Relaxed structures from a DFT study of interstitial N at the coincidence interface of C54 TiSi2(001) with Ru(0001)

They can include metastable forms and reference structures, such as a clean host or a free molecule. Learned potentials proposed many of the starting structures, and made any amorphous part.

A slab (NRu48Si56Ti28), relaxed in r2SCAN with the first 24 atoms held:
133
Lattice="9.5153 0 0 4.7153 8.2648 0 0 0 34.15" pbc="T T F"
Ru 4.803 2.753 12.722
Ru 9.56 2.753 12.722
Ru 7.16 6.886 12.722
Ru 11.917 6.886 12.722
Ru 0.071 0.02 12.765
Ru 4.828 0.02 12.765
Ru 2.451 1.391 12.802
Ru 7.209 1.391 12.802
Ru 2.429 4.152 12.765
Ru 7.186 4.152 12.765
Ru 4.808 5.523 12.802
Ru 9.566 5.523 12.802
Si 1.7 2.829 14.694
Si 6.458 2.829 14.694
Si 4.114 4.127 14.698
Si 8.872 4.127 14.698
Si 4.057 6.962 14.694
Si 8.815 6.962 14.694
Si 6.471 8.259 14.698
Si 11.229 8.259 14.698
Ti 4.128 1.396 14.869
Ti 8.885 1.396 14.869
Ti 6.485 5.529 14.869
Ti 11.243 5.529 14.869
Ru 1.663 0.003 6.504
Ru 6.421 0.004 6.504
Ru 4.032 1.383 6.505
Ru 8.79 1.383 6.506
Ru 1.649 2.764 6.503
Ru 6.407 2.764 6.504
Ru 4.021 4.136 6.504
Ru 8.778 4.136 6.504
Ru 6.39 5.515 6.506
Ru 11.147 5.515 6.506
Ru 4.007 6.896 6.504
Ru 8.765 6.896 6.504
Ru 0.073 0.011 8.525
Ru 4.83 0.011 8.525
Ru 2.445 1.387 8.524
Ru 7.203 1.387 8.524
Ru 4.816 2.761 8.522
Ru 9.574 2.761 8.522
Ru 2.431 4.144 8.525
Ru 7.188 4.143 8.525
Ru 4.803 5.519 8.524
Ru 9.561 5.519 8.524
Ru 7.174 6.893 8.522
Ru 11.931 6.893 8.522
Ru 1.664 0.004 10.619
Ru 6.421 0.004 10.619
Ru 4.026 1.385 10.639
Ru 8.784 1.384 10.639
Ru 1.639 2.765 10.62
Ru 6.396 2.765 10.619
Ru 4.021 4.136 10.619
Ru 8.779 4.136 10.619
Ru 6.384 5.517 10.639
Ru 11.142 5.517 10.639
Ru 3.996 6.897 10.62
Ru 8.754 6.897 10.619
Si 0.667 0.799 16.947
Si 5.425 0.798 16.946
Ti 5.36 3.551 16.915
Ti 10.118 3.551 16.916
Si 3.025 4.931 16.946
Si 7.782 4.931 16.947
Ti 7.717 7.684 16.917
Ti 12.475 7.684 16.914
Si 2.937 2.165 16.959
Si 7.694 2.165 16.958
Si 5.294 6.298 16.958
Si 10.052 6.297 16.959
Si 3.048 0.811 19.082
Si 7.808 0.811 19.077
Si 5.337 2.153 19.069
Si 10.094 2.153 19.076
Ti 2.992 3.548 19.085
Ti 7.752 3.547 19.085
Si 5.406 4.942 19.078
Si 10.164 4.943 19.082
Si 7.695 6.285 19.075
Si 12.45 6.286 19.072
Ti 5.351 7.679 19.087
Ti 10.109 7.68 19.085
Si 4.165 0.083 21.213
Si 8.923 0.083 21.211
Ti 1.81 1.481 21.217
Ti 6.569 1.477 21.206
Si 4.215 2.873 21.206
Si 8.975 2.876 21.215
Si 6.526 4.221 21.209
Si 11.284 4.22 21.216
Ti 4.168 5.614 21.209
Ti 8.926 5.61 21.217
Si 6.572 7.002 21.214
Si 11.331 7.005 21.212
Si 1.794 0.066 23.337
Si 6.542 0.079 23.339
Ti 4.19 1.484 23.333
Ti 8.951 1.476 23.337
Si 6.599 2.876 23.321
Si 4.143 4.207 23.323
Ti 6.554 5.605 23.342
Ti 11.302 5.619 23.342
Si 4.195 7.013 23.345
Si 8.943 7.017 23.343
Si 1.826 2.892 23.353
Si 8.918 4.206 23.355
Si 7.739 2.157 25.449
Si 0.657 0.792 25.466
Si 5.396 0.839 25.455
Si 2.961 2.137 25.477
Ti 5.374 3.547 25.454
Si 3.011 4.927 25.46
Si 7.782 4.927 25.484
Si 5.327 6.248 25.483
Si 10.083 6.324 25.476
Ti 7.709 7.662 25.514
Ti 12.489 7.668 25.5
Ti 10.141 3.562 25.553
Si 3.059 0.883 27.623
Si 7.934 0.865 27.558
Si 10.164 1.981 27.618
Si 5.214 2.231 27.61
Ti 2.915 3.541 27.61
Ti 7.692 3.472 27.6
Si 5.365 4.93 27.636
Si 10.113 5.183 27.627
Si 7.723 6.135 27.627
Si 12.529 6.151 27.592
Ti 5.405 7.638 27.6
Ti 10.21 7.821 27.594
N 6.552 1.468 28.445

A slab (NRu48Si56Ti28), relaxed in r2SCAN with the first 24 atoms held:
133
Lattice="9.5153 0 0 4.7153 8.2648 0 0 0 34.15" pbc="T T F"
Ru 4.803 2.753 12.722
Ru 9.56 2.753 12.722
Ru 7.16 6.886 12.722
Ru 11.917 6.886 12.722
Ru 0.071 0.02 12.765
Ru 4.828 0.02 12.765
Ru 2.451 1.391 12.802
Ru 7.209 1.391 12.802
Ru 2.429 4.152 12.765
Ru 7.186 4.152 12.765
Ru 4.808 5.523 12.802
Ru 9.566 5.523 12.802
Si 1.7 2.829 14.694
Si 6.458 2.829 14.694
Si 4.114 4.127 14.698
Si 8.872 4.127 14.698
Si 4.057 6.962 14.694
Si 8.815 6.962 14.694
Si 6.471 8.259 14.698
Si 11.229 8.259 14.698
Ti 4.128 1.396 14.869
Ti 8.885 1.396 14.869
Ti 6.485 5.529 14.869
Ti 11.243 5.529 14.869
Ru 1.663 0.004 6.504
Ru 6.421 0.003 6.504
Ru 4.032 1.383 6.505
Ru 8.79 1.383 6.505
Ru 1.649 2.764 6.503
Ru 6.407 2.764 6.503
Ru 4.021 4.136 6.504
Ru 8.778 4.136 6.504
Ru 6.39 5.515 6.506
Ru 11.147 5.515 6.505
Ru 4.007 6.897 6.504
Ru 8.765 6.897 6.503
Ru 0.073 0.011 8.525
Ru 4.831 0.011 8.525
Ru 2.445 1.387 8.524
Ru 7.203 1.387 8.524
Ru 4.816 2.761 8.522
Ru 9.574 2.761 8.522
Ru 2.431 4.144 8.525
Ru 7.188 4.144 8.525
Ru 4.803 5.519 8.524
Ru 9.561 5.519 8.524
Ru 7.174 6.894 8.522
Ru 11.931 6.893 8.522
Ru 1.664 0.004 10.619
Ru 6.421 0.004 10.619
Ru 4.026 1.385 10.639
Ru 8.784 1.385 10.638
Ru 1.638 2.765 10.619
Ru 6.396 2.765 10.619
Ru 4.021 4.136 10.619
Ru 8.779 4.136 10.619
Ru 6.384 5.517 10.639
Ru 11.142 5.517 10.639
Ru 3.996 6.897 10.619
Ru 8.754 6.897 10.619
Si 0.666 0.798 16.946
Si 5.423 0.798 16.948
Ti 5.359 3.55 16.917
Ti 10.116 3.55 16.915
Si 3.023 4.931 16.947
Si 7.782 4.93 16.946
Ti 7.716 7.683 16.915
Ti 12.474 7.683 16.916
Si 2.935 2.164 16.957
Si 7.693 2.163 16.959
Si 5.293 6.296 16.959
Si 10.05 6.297 16.957
Si 3.047 0.809 19.076
Si 7.804 0.809 19.082
Si 5.334 2.152 19.076
Si 10.091 2.152 19.07
Ti 2.991 3.546 19.085
Ti 7.748 3.546 19.086
Si 5.404 4.942 19.082
Si 10.163 4.941 19.079
Si 7.691 6.285 19.072
Si 12.45 6.284 19.075
Ti 5.348 7.678 19.085
Ti 10.107 7.677 19.086
Si 4.164 0.083 21.208
Si 8.92 0.081 21.214
Ti 1.808 1.478 21.206
Ti 6.566 1.477 21.217
Si 4.215 2.874 21.214
Si 8.971 2.872 21.209
Si 6.523 4.219 21.215
Si 11.28 4.217 21.211
Ti 4.166 5.61 21.217
Ti 8.923 5.61 21.21
Si 6.57 7.002 21.21
Si 11.327 7.001 21.215
Si 1.781 0.079 23.329
Si 6.551 0.064 23.345
Ti 4.191 1.474 23.335
Ti 8.944 1.482 23.335
Si 1.838 2.876 23.332
Si 6.584 2.89 23.344
Si 4.155 4.204 23.348
Si 8.9 4.205 23.334
Ti 6.542 5.617 23.341
Ti 11.309 5.603 23.341
Si 4.179 7.015 23.349
Si 8.951 7.013 23.333
Si 0.638 0.816 25.451
Si 5.416 0.805 25.472
Si 2.981 2.133 25.452
Si 7.719 2.15 25.471
Ti 10.125 3.549 25.481
Ti 5.384 3.559 25.532
Si 3.017 4.908 25.477
Si 7.769 4.95 25.472
Si 5.317 6.306 25.477
Si 10.081 6.273 25.469
Ti 7.723 7.669 25.476
Ti 12.466 7.658 25.536
Si 3.17 0.795 27.58
Si 7.768 0.931 27.619
Si 5.359 2.031 27.621
Si 9.964 2.143 27.576
Ti 2.908 3.433 27.596
Ti 7.679 3.561 27.605
Si 10.103 5.015 27.606
Si 5.361 5.129 27.623
Si 12.493 6.078 27.624
Si 7.745 6.217 27.611
Ti 10.173 7.661 27.606
Ti 5.422 7.777 27.595
N 1.812 1.476 28.446

A slab (NRu48Si56Ti28), relaxed in r2SCAN with the first 24 atoms held:
133
Lattice="9.5153 0 0 4.7153 8.2648 0 0 0 34.15" pbc="T T F"
Ru 4.803 2.753 12.722
Ru 9.56 2.753 12.722
Ru 7.16 6.886 12.722
Ru 11.917 6.886 12.722
Ru 0.071 0.02 12.765
Ru 4.828 0.02 12.765
Ru 2.451 1.391 12.802
Ru 7.209 1.391 12.802
Ru 2.429 4.152 12.765
Ru 7.186 4.152 12.765
Ru 4.808 5.523 12.802
Ru 9.566 5.523 12.802
Si 1.7 2.829 14.694
Si 6.458 2.829 14.694
Si 4.114 4.127 14.698
Si 8.872 4.127 14.698
Si 4.057 6.962 14.694
Si 8.815 6.962 14.694
Si 6.471 8.259 14.698
Si 11.229 8.259 14.698
Ti 4.128 1.396 14.869
Ti 8.885 1.396 14.869
Ti 6.485 5.529 14.869
Ti 11.243 5.529 14.869
Ru 1.663 0.003 6.504
Ru 6.421 0.003 6.504
Ru 4.032 1.383 6.505
Ru 8.79 1.383 6.505
Ru 1.649 2.764 6.503
Ru 6.407 2.764 6.503
Ru 4.021 4.136 6.504
Ru 8.778 4.136 6.504
Ru 6.39 5.515 6.505
Ru 11.147 5.515 6.505
Ru 4.007 6.896 6.503
Ru 8.765 6.897 6.503
Ru 0.073 0.011 8.525
Ru 4.83 0.011 8.525
Ru 2.445 1.387 8.524
Ru 7.203 1.387 8.524
Ru 4.816 2.761 8.522
Ru 9.574 2.761 8.522
Ru 2.431 4.144 8.525
Ru 7.188 4.143 8.525
Ru 4.803 5.519 8.524
Ru 9.561 5.519 8.524
Ru 7.174 6.893 8.522
Ru 11.931 6.893 8.523
Ru 1.664 0.004 10.619
Ru 6.421 0.004 10.619
Ru 4.026 1.385 10.639
Ru 8.784 1.384 10.639
Ru 1.638 2.765 10.619
Ru 6.396 2.765 10.619
Ru 4.021 4.136 10.619
Ru 8.779 4.136 10.619
Ru 6.384 5.517 10.639
Ru 11.142 5.517 10.638
Ru 3.996 6.897 10.62
Ru 8.754 6.897 10.62
Si 0.667 0.801 16.948
Si 5.425 0.799 16.946
Ti 5.36 3.552 16.915
Ti 10.117 3.551 16.916
Si 3.024 4.932 16.945
Si 7.782 4.931 16.947
Ti 7.717 7.685 16.916
Ti 12.475 7.685 16.915
Si 2.935 2.166 16.957
Si 7.694 2.165 16.96
Si 5.294 6.299 16.958
Si 10.051 6.298 16.957
Si 3.045 0.813 19.08
Si 7.806 0.812 19.081
Si 5.338 2.154 19.07
Si 10.093 2.154 19.076
Ti 2.991 3.549 19.082
Ti 7.752 3.549 19.087
Si 5.405 4.943 19.077
Si 10.164 4.944 19.081
Si 7.694 6.288 19.073
Si 12.449 6.288 19.072
Ti 5.349 7.68 19.088
Ti 10.108 7.68 19.083
Si 4.167 0.085 21.206
Si 8.924 0.084 21.218
Ti 1.81 1.486 21.218
Ti 6.568 1.477 21.213
Si 4.214 2.879 21.202
Si 8.972 2.878 21.217
Si 6.523 4.224 21.209
Si 11.283 4.225 21.212
Ti 4.169 5.62 21.206
Ti 8.925 5.611 21.212
Si 6.575 7.006 21.212
Si 11.332 7.007 21.213
Si 1.792 0.074 23.333
Ti 4.194 1.487 23.316
Ti 8.95 1.481 23.341
Si 6.597 2.885 23.323
Si 4.136 4.212 23.317
Ti 6.548 5.612 23.342
Ti 11.306 5.618 23.346
Si 8.957 7.023 23.33
Si 6.548 0.071 23.358
Si 1.823 2.895 23.358
Si 8.914 4.213 23.353
Si 4.194 7.012 23.353
Si 0.649 0.784 25.465
Si 5.415 0.852 25.462
Si 2.973 2.144 25.454
Si 7.736 2.174 25.464
Ti 5.357 3.545 25.454
Ti 10.12 3.567 25.549
Si 2.995 4.91 25.476
Si 7.778 4.96 25.474
Si 5.324 6.245 25.485
Si 10.104 6.335 25.477
Ti 7.732 7.677 25.49
Ti 12.501 7.668 25.532
Si 2.858 0.842 27.563
Si 7.743 0.947 27.592
Si 10.104 1.982 27.607
Si 5.508 2.244 27.613
Ti 3.048 3.464 27.604
Ti 7.829 3.571 27.609
Si 5.434 4.895 27.646
Si 10.119 5.196 27.628
Si 12.463 6.091 27.617
Si 7.627 6.216 27.618
Ti 5.28 7.63 27.593
Ti 10.004 7.828 27.601
N 4.214 1.45 28.489

A slab (NRu48Si56Ti28), relaxed in r2SCAN with the first 24 atoms held:
133
Lattice="9.5153 0 0 4.7153 8.2648 0 0 0 34.15" pbc="T T F"
Ru 4.803 2.753 12.722
Ru 9.56 2.753 12.722
Ru 7.16 6.886 12.722
Ru 11.917 6.886 12.722
Ru 0.071 0.02 12.765
Ru 4.828 0.02 12.765
Ru 2.451 1.391 12.802
Ru 7.209 1.391 12.802
Ru 2.429 4.152 12.765
Ru 7.186 4.152 12.765
Ru 4.808 5.523 12.802
Ru 9.566 5.523 12.802
Si 1.7 2.829 14.694
Si 6.458 2.829 14.694
Si 4.114 4.127 14.698
Si 8.872 4.127 14.698
Si 4.057 6.962 14.694
Si 8.815 6.962 14.694
Si 6.471 8.259 14.698
Si 11.229 8.259 14.698
Ti 4.128 1.396 14.869
Ti 8.885 1.396 14.869
Ti 6.485 5.529 14.869
Ti 11.243 5.529 14.869
Ru 1.663 0.003 6.504
Ru 6.421 0.003 6.504
Ru 4.032 1.383 6.505
Ru 8.789 1.383 6.505
Ru 1.649 2.764 6.503
Ru 6.407 2.764 6.503
Ru 4.021 4.136 6.504
Ru 8.778 4.136 6.504
Ru 6.389 5.515 6.505
Ru 11.147 5.515 6.505
Ru 4.007 6.897 6.503
Ru 8.765 6.897 6.503
Ru 0.073 0.011 8.525
Ru 4.83 0.011 8.525
Ru 2.445 1.387 8.524
Ru 7.203 1.387 8.524
Ru 4.816 2.761 8.522
Ru 9.574 2.761 8.522
Ru 2.431 4.144 8.525
Ru 7.188 4.144 8.525
Ru 4.803 5.519 8.524
Ru 9.561 5.519 8.524
Ru 7.174 6.893 8.522
Ru 11.931 6.893 8.522
Ru 1.663 0.004 10.619
Ru 6.421 0.004 10.619
Ru 4.026 1.385 10.638
Ru 8.784 1.384 10.638
Ru 1.639 2.765 10.62
Ru 6.396 2.765 10.619
Ru 4.021 4.136 10.619
Ru 8.779 4.136 10.619
Ru 6.384 5.517 10.639
Ru 11.142 5.517 10.639
Ru 3.996 6.897 10.62
Ru 8.754 6.897 10.62
Si 0.666 0.799 16.948
Si 5.423 0.797 16.947
Ti 5.359 3.55 16.913
Ti 10.117 3.55 16.917
Si 3.023 4.929 16.945
Si 7.782 4.931 16.947
Ti 7.717 7.683 16.92
Ti 12.474 7.683 16.913
Si 2.935 2.164 16.959
Si 7.694 2.165 16.957
Si 5.294 6.297 16.958
Si 10.051 6.295 16.96
Si 3.044 0.81 19.086
Si 7.805 0.808 19.074
Si 5.334 2.154 19.067
Si 10.092 2.151 19.077
Ti 2.99 3.546 19.086
Ti 7.75 3.545 19.086
Si 5.406 4.94 19.073
Si 10.162 4.943 19.084
Si 7.695 6.284 19.08
Si 12.449 6.286 19.067
Ti 5.349 7.677 19.086
Ti 10.106 7.679 19.086
Si 4.166 0.09 21.214
Si 8.919 0.083 21.211
Ti 1.805 1.48 21.223
Ti 6.566 1.476 21.198
Si 4.213 2.873 21.21
Si 8.971 2.873 21.216
Si 6.521 4.214 21.21
Si 11.278 4.214 21.216
Ti 4.165 5.611 21.198
Ti 8.925 5.607 21.223
Si 6.568 6.996 21.213
Si 11.331 7.004 21.211
Si 1.804 0.07 23.343
Si 6.526 0.082 23.331
Ti 4.191 1.489 23.34
Ti 8.944 1.47 23.338
Si 6.61 2.872 23.32
Si 4.124 4.213 23.319
Ti 6.543 5.598 23.339
Ti 11.306 5.617 23.338
Si 4.208 7.002 23.331
Si 8.93 7.016 23.344
Si 1.816 2.891 23.366
Si 8.918 4.195 23.366
Ti 5.366 3.543 25.43
Si 0.644 0.744 25.453
Si 5.42 0.86 25.491
Si 7.724 2.113 25.494
Si 2.961 2.152 25.483
Si 7.771 4.933 25.483
Si 3.01 4.971 25.493
Si 5.314 6.225 25.491
Si 10.09 6.341 25.453
Ti 7.724 7.675 25.523
Ti 12.481 7.675 25.452
Ti 10.124 3.543 25.575
Si 7.824 0.727 27.642
Si 3.053 0.925 27.628
Si 10.183 1.845 27.608
Ti 7.851 3.503 27.578
Ti 2.884 3.582 27.577
Si 10.069 5.24 27.609
Si 7.686 6.162 27.625
Si 12.425 6.358 27.642
Ti 5.376 7.572 27.611
Ti 10.072 7.776 27.611
Si 5.305 2.317 27.689
Si 5.433 4.767 27.689
N 10.126 3.542 28.039

A slab (NRu48Si56Ti28), relaxed in r2SCAN with the first 24 atoms held:
133
Lattice="9.5153 0 0 4.7153 8.2648 0 0 0 34.15" pbc="T T F"
Ru 4.803 2.753 12.722
Ru 9.56 2.753 12.722
Ru 7.16 6.886 12.722
Ru 11.917 6.886 12.722
Ru 0.071 0.02 12.765
Ru 4.828 0.02 12.765
Ru 2.451 1.391 12.802
Ru 7.209 1.391 12.802
Ru 2.429 4.152 12.765
Ru 7.186 4.152 12.765
Ru 4.808 5.523 12.802
Ru 9.566 5.523 12.802
Si 1.7 2.829 14.694
Si 6.458 2.829 14.694
Si 4.114 4.127 14.698
Si 8.872 4.127 14.698
Si 4.057 6.962 14.694
Si 8.815 6.962 14.694
Si 6.471 8.259 14.698
Si 11.229 8.259 14.698
Ti 4.128 1.396 14.869
Ti 8.885 1.396 14.869
Ti 6.485 5.529 14.869
Ti 11.243 5.529 14.869
N 4.828 0.015 5.522
Ru 6.508 0.005 6.442
Ru 3.984 1.466 6.441
Ru 8.721 6.818 6.441
Ru 1.573 0.006 6.51
Ru 8.776 1.362 6.499
Ru 1.673 2.767 6.495
Ru 6.448 2.841 6.511
Ru 4.005 4.117 6.497
Ru 8.766 4.163 6.496
Ru 11.192 5.436 6.512
Ru 6.413 5.517 6.498
Ru 3.991 6.919 6.495
Ru 0.061 0.011 8.535
Ru 2.445 1.389 8.513
Ru 7.204 1.389 8.513
Ru 4.814 2.762 8.511
Ru 9.573 2.763 8.521
Ru 2.436 4.132 8.537
Ru 7.193 4.154 8.536
Ru 4.802 5.521 8.524
Ru 9.562 5.517 8.514
Ru 7.172 6.893 8.511
Ru 11.931 6.891 8.511
Ru 4.83 0.013 8.566
Ru 1.664 0.007 10.631
Ru 6.428 0.005 10.614
Ru 4.022 1.387 10.637
Ru 8.778 1.387 10.639
Ru 1.641 2.758 10.621
Ru 6.395 2.762 10.63
Ru 4.027 4.133 10.621
Ru 8.784 4.141 10.62
Ru 6.384 5.524 10.639
Ru 3.989 6.895 10.62
Ru 8.753 6.89 10.614
Ru 11.137 5.518 10.652
Si 0.665 0.797 16.948
Si 5.423 0.795 16.947
Ti 5.358 3.548 16.913
Ti 10.117 3.549 16.918
Si 3.023 4.928 16.946
Si 7.78 4.93 16.949
Ti 7.715 7.681 16.92
Ti 12.473 7.681 16.914
Si 2.934 2.161 16.962
Si 7.693 2.164 16.957
Si 5.293 6.294 16.959
Si 10.049 6.294 16.959
Si 3.044 0.808 19.085
Si 7.803 0.807 19.073
Si 10.091 2.15 19.079
Si 5.332 2.152 19.067
Ti 2.988 3.545 19.087
Ti 7.748 3.543 19.086
Si 5.403 4.939 19.074
Si 10.159 4.94 19.085
Si 7.691 6.282 19.079
Si 12.447 6.284 19.067
Ti 5.348 7.676 19.086
Ti 10.103 7.677 19.087
Si 4.163 0.084 21.217
Si 8.919 0.081 21.209
Ti 1.806 1.476 21.223
Ti 6.564 1.475 21.198
Si 4.212 2.869 21.21
Si 8.967 2.867 21.217
Si 6.519 4.213 21.209
Si 11.278 4.216 21.217
Ti 4.163 5.608 21.198
Ti 8.921 5.608 21.223
Si 6.567 6.999 21.217
Si 11.327 7.002 21.209
Si 6.523 0.08 23.322
Ti 4.186 1.488 23.341
Ti 8.943 1.463 23.341
Si 6.607 2.869 23.323
Si 4.123 4.212 23.322
Ti 6.543 5.595 23.34
Ti 11.302 5.621 23.341
Si 4.207 7.001 23.323
Si 1.802 0.062 23.354
Si 1.812 2.887 23.355
Si 8.917 4.194 23.354
Si 8.927 7.02 23.355
Ti 5.363 3.54 25.435
Ti 12.479 7.672 25.434
Si 0.653 0.762 25.471
Si 5.418 0.846 25.484
Si 7.71 2.103 25.484
Si 2.959 2.185 25.471
Si 7.769 4.895 25.471
Si 3.018 4.978 25.484
Si 5.311 6.235 25.484
Si 10.074 6.318 25.471
Ti 10.121 3.54 25.553
Ti 7.722 7.672 25.553
Si 3.008 1.016 27.614
Si 10.119 1.932 27.614
Ti 7.81 3.456 27.603
Ti 2.918 3.624 27.603
Si 10.124 5.148 27.614
Si 7.72 6.064 27.614
Ti 5.41 7.588 27.603
Ti 10.033 7.756 27.603
Si 7.827 0.663 27.659
Si 5.302 2.284 27.66
Si 5.427 4.795 27.659
Si 12.417 6.416 27.659

A slab (NRu48Si56Ti28), relaxed in r2SCAN with the first 24 atoms held:
133
Lattice="9.5153 0 0 4.7153 8.2648 0 0 0 34.15" pbc="T T F"
Ru 4.803 2.753 12.722
Ru 9.56 2.753 12.722
Ru 7.16 6.886 12.722
Ru 11.917 6.886 12.722
Ru 0.071 0.02 12.765
Ru 4.828 0.02 12.765
Ru 2.451 1.391 12.802
Ru 7.209 1.391 12.802
Ru 2.429 4.152 12.765
Ru 7.186 4.152 12.765
Ru 4.808 5.523 12.802
Ru 9.566 5.523 12.802
Si 1.7 2.829 14.694
Si 6.458 2.829 14.694
Si 4.114 4.127 14.698
Si 8.872 4.127 14.698
Si 4.057 6.962 14.694
Si 8.815 6.962 14.694
Si 6.471 8.259 14.698
Si 11.229 8.259 14.698
Ti 4.128 1.396 14.869
Ti 8.885 1.396 14.869
Ti 6.485 5.529 14.869
Ti 11.243 5.529 14.869
Ru 1.663 0.003 6.504
Ru 6.421 0.003 6.504
Ru 4.032 1.383 6.505
Ru 8.789 1.383 6.505
Ru 1.649 2.764 6.503
Ru 6.407 2.764 6.503
Ru 4.021 4.136 6.504
Ru 8.778 4.136 6.504
Ru 6.39 5.515 6.506
Ru 11.147 5.515 6.506
Ru 4.007 6.896 6.503
Ru 8.765 6.897 6.503
Ru 0.073 0.011 8.525
Ru 4.831 0.011 8.525
Ru 2.445 1.387 8.524
Ru 7.203 1.387 8.524
Ru 4.816 2.761 8.522
Ru 9.574 2.761 8.522
Ru 2.431 4.144 8.525
Ru 7.188 4.143 8.525
Ru 4.803 5.519 8.524
Ru 9.561 5.519 8.524
Ru 7.174 6.893 8.522
Ru 11.931 6.893 8.523
Ru 1.663 0.004 10.619
Ru 6.421 0.004 10.619
Ru 4.026 1.385 10.639
Ru 8.784 1.385 10.638
Ru 1.638 2.765 10.62
Ru 6.396 2.765 10.62
Ru 4.021 4.136 10.619
Ru 8.779 4.136 10.619
Ru 6.384 5.517 10.639
Ru 11.141 5.517 10.639
Ru 3.997 6.897 10.619
Ru 8.754 6.897 10.619
Si 0.666 0.799 16.947
Si 5.424 0.798 16.947
Ti 5.359 3.549 16.915
Ti 10.116 3.55 16.916
Si 3.023 4.929 16.947
Si 7.78 4.928 16.947
Ti 7.716 7.683 16.916
Ti 12.474 7.683 16.916
Si 2.935 2.164 16.959
Si 7.692 2.164 16.96
Si 5.293 6.295 16.959
Si 10.051 6.295 16.958
Si 3.042 0.807 19.079
Si 7.801 0.808 19.084
Si 5.333 2.149 19.072
Si 10.087 2.151 19.075
Ti 2.99 3.545 19.09
Ti 7.749 3.545 19.091
Si 5.406 4.941 19.078
Si 10.164 4.94 19.081
Si 7.694 6.286 19.071
Si 12.448 6.286 19.072
Ti 5.345 7.678 19.083
Ti 10.105 7.678 19.082
Si 4.166 0.088 21.206
Si 8.922 0.082 21.215
Ti 1.806 1.48 21.21
Ti 6.562 1.483 21.219
Si 4.217 2.879 21.218
Si 8.975 2.87 21.226
Si 6.511 4.204 21.22
Si 11.272 4.211 21.221
Ti 4.163 5.602 21.206
Ti 8.92 5.601 21.207
Si 6.563 6.99 21.202
Si 11.323 6.999 21.209
Si 1.794 0.063 23.306
Si 6.527 0.084 23.329
Ti 4.175 1.489 23.336
Ti 6.561 5.596 23.336
Ti 11.31 5.621 23.348
Si 4.201 6.986 23.332
Si 8.943 7.009 23.314
Ti 8.934 1.462 23.351
Si 1.827 2.881 23.372
Si 6.593 2.886 23.386
Si 4.121 4.201 23.356
Si 8.898 4.194 23.36
Ti 7.706 7.639 25.433
Ti 12.473 7.693 25.439
Si 0.651 0.708 25.455
Si 5.4 0.863 25.46
Si 2.935 2.07 25.517
Si 7.761 2.127 25.544
Ti 5.305 3.546 25.549
Ti 10.118 3.536 25.536
Si 2.977 4.984 25.513
Si 7.762 4.956 25.512
Si 5.305 6.179 25.468
Si 10.08 6.353 25.465
Si 10.274 1.81 27.637
Ti 2.802 3.531 27.567
Ti 8.235 3.551 27.605
Si 7.976 6.367 27.626
Ti 5.413 7.493 27.579
Ti 10.17 7.844 27.587
Si 3.035 0.673 27.677
Si 8.018 0.689 27.664
Si 5.929 2.185 27.683
Si 5.917 4.896 27.719
Si 10.291 5.264 27.652
Si 12.487 6.42 27.698
N 4.773 3.531 27.79
